Relaxed crystal structures

NaBr·H2O (Pmma), relaxed in r2SCAN+rVV10:
{"group": "Pmma", "cell": {"a": 6.748, "b": 4.202, "c": 5.442}, "sites": [["Na", "2a", 0, 0, 0], ["O", "2e", 0.25, 0, 0.2984], ["H", "4k", 0.25, 0.1807, 0.4108], ["Br", "2f", 0.25, 0.5, 0.7689]]}

NaOH (P21/c), relaxed in r2SCAN+rVV10:
{"group": "P2_1/a", "cell": {"a": 6.9, "b": 3.394, "c": 5.046, "beta": 103.94}, "sites": [["Na", "4e", 0.087, 0.2636, 0.2978], ["O", "4e", 0.1588, 0.2154, 0.7677], ["H", "4e", 0.2293, 0.372, 0.9219]]}

NaF (I41md), relaxed in r2SCAN+rVV10:
{"group": "I4_1md", "cell": {"a": 2.954, "c": 10.975}, "sites": [["Na", "4a", 0, 0, 0.576], ["F", "4a", 0, 0, -0.0117]]}

NaOH (Pnma), relaxed in r2SCAN+rVV10:
{"group": "Pnma", "cell": {"a": 4.791, "b": 4.693, "c": 5.063}, "sites": [["Na", "4c", 0.2086, 0.25, 0.0885], ["O", "4c", 0.2529, 0.25, 0.5543], ["H", "4c", 0.0896, 0.25, 0.6668]]}

Na4O(OH)2 (C2/m), relaxed in r2SCAN+rVV10:
{"group": "I2/m", "cell": {"a": 12.09, "b": 3.665, "c": 5.267, "beta": 94.46}, "sites": [["Na", "4i", 0.5752, 0, 0.3133], ["Na", "4i", 0.1523, 0, 0.2781], ["O", "2a", 0, 0, 0], ["O", "4i", 0.2974, 0, -0.009], ["H", "4i", 0.2426, 0, 0.8477]]}
